Relaxed crystal structures

Sr6Y2Al4O15 (C2), relaxed in r2SCAN:
{"group": "C2", "cell": {"a": 17.58, "b": 5.733, "c": 7.697, "beta": 90.75}, "sites": [["Sr", "2a", 0, 0, 0], ["Sr", "2b", 0, 0.9351, 0.5], ["Sr", "4c", 0.1591, 0.5644, 0.9671], ["Sr", "4c", 0.1733, 0.5451, 0.5042], ["Y", "4c", 0.157, 0.0404, 0.2463], ["Al", "4c", 0.0131, 0.5004, 0.2267], ["Al", "4c", 0.1907, 0.0521, 0.7561], ["O", "2a", 0, 0.5037, 0], ["O", "4c", 0.0432, 0.2159, 0.272], ["O", "4c", 0.0706, 0.6136, 0.6918], ["O", "4c", 0.0883, 0.7039, 0.2589], ["O", "4c", 0.1371, 0.0324, 0.9481], ["O", "4c", 0.1592, 0.0398, 0.5372], ["O", "4c", 0.2399, 0.3199, 0.7667], ["O", "4c", 0.2393, 0.3293, 0.2269]]}

SrLaAlO4 (I4mm), relaxed in r2SCAN:
{"group": "I4mm", "cell": {"a": 3.766, "c": 12.511}, "sites": [["La", "2a", 0, 0, 0.36], ["Sr", "2a", 0, 0, 0.6438], ["Al", "2a", 0, 0, 0.0073], ["O", "4b", 0, 0.5, 0.9977], ["O", "2a", 0, 0, 0.1643], ["O", "2a", 0, 0, 0.841]]}

LaY2AlO6 (Cmc21), relaxed in r2SCAN:
{"group": "Cmc2_1", "cell": {"a": 8.867, "b": 11.453, "c": 5.452}, "sites": [["Y", "8b", 0.1919, 0.1045, 0.41], ["La", "4a", 0, 0.3882, 0.3788], ["Al", "4a", 0, 0.1876, -0.0527], ["O", "8b", 0.1574, 0.2553, 0.0914], ["O", "8b", 0.168, 0.5081, 0.1492], ["O", "4a", 0, 0.0475, 0.0887], ["O", "4a", 0, 0.1995, 0.6235]]}

La2ScAlO6 (P21/c), relaxed in r2SCAN:
{"group": "P2_1/n", "cell": {"a": 5.555, "b": 5.548, "c": 7.847, "beta": 90.27}, "sites": [["La", "4e", 0.9938, 0.0226, 0.2509], ["Al", "2b", 0.5, 0, 0], ["Sc", "2c", 0, 0.5, 0], ["O", "4e", 0.0737, 0.4883, 0.2605], ["O", "4e", 0.7122, 0.2678, 0.0394], ["O", "4e", 0.7648, 0.7864, 0.0391]]}

Ba6Y2Al4O15 (C2), relaxed in r2SCAN:
{"group": "C2", "cell": {"a": 18.347, "b": 5.91, "c": 7.844, "beta": 91.62}, "sites": [["Ba", "2a", 0, 0, 0], ["Ba", "2b", 0, 0.95, 0.5], ["Ba", "4c", 0.1601, 0.5263, 0.9701], ["Ba", "4c", 0.1677, 0.5146, 0.5005], ["Y", "4c", 0.1607, 0.0186, 0.247], ["Al", "4c", 0.0177, 0.5042, 0.2213], ["Al", "4c", 0.1936, 0.0213, 0.7527], ["O", "2a", 0, 0.4799, 0], ["O", "4c", 0.063, 0.2496, 0.2719], ["O", "4c", 0.0634, 0.5873, 0.6906], ["O", "4c", 0.0818, 0.7278, 0.245], ["O", "4c", 0.1432, 0.027, 0.9435], ["O", "4c", 0.1579, 0.0183, 0.5397], ["O", "4c", 0.2494, 0.2677, 0.7622], ["O", "4c", 0.2469, 0.2829, 0.2325]]}

Ba2LaSc2AlO8 (Pmc21), relaxed in r2SCAN:
{"group": "Pmc2_1", "cell": {"a": 11.66, "b": 5.91, "c": 5.801}, "sites": [["La", "2b", 0.5, 0.2521, 0.5], ["Ba", "4c", 0.171, 0.2569, 0.5407], ["Sc", "4c", 0.3311, 0.2433, 0.0292], ["Al", "2a", 0, 0.1773, 0.0357], ["O", "2a", 0, 0.0012, 0.2862], ["O", "4c", 0.1346, 0.3091, 0.033], ["O", "4c", 0.3114, 0.0209, 0.3041], ["O", "4c", 0.3601, 0.5185, 0.2618], ["O", "2b", 0.5, 0.1618, 0.0559]]}

BaSrLaSc2AlO8 (Pc), relaxed in r2SCAN:
{"group": "Pc", "cell": {"a": 11.535, "b": 5.847, "c": 5.769, "beta": 90.07}, "sites": [["La", "2a", 0.503, 0.2524, 0.5], ["Ba", "2a", 0.1681, 0.2559, 0.5416], ["Sr", "2a", 0.8269, 0.2555, 0.5643], ["Sc", "2a", 0.3327, 0.2433, 0.0298], ["Sc", "2a", 0.6772, 0.2451, 0.0339], ["Al", "2a", -0.0053, 0.1812, 0.0375], ["O", "2a", 0.9877, 0.0095, 0.2934], ["O", "2a", 0.1341, 0.301, 0.0325], ["O", "2a", 0.8667, 0.3375, 0.0169], ["O", "2a", 0.3124, 0.0236, 0.3068], ["O", "2a", 0.701, 0.0338, 0.3186], ["O", "2a", 0.3607, 0.5215, 0.2592], ["O", "2a", 0.6453, 0.5358, 0.2455], ["O", "2a", 0.5049, 0.162, 0.0584]]}
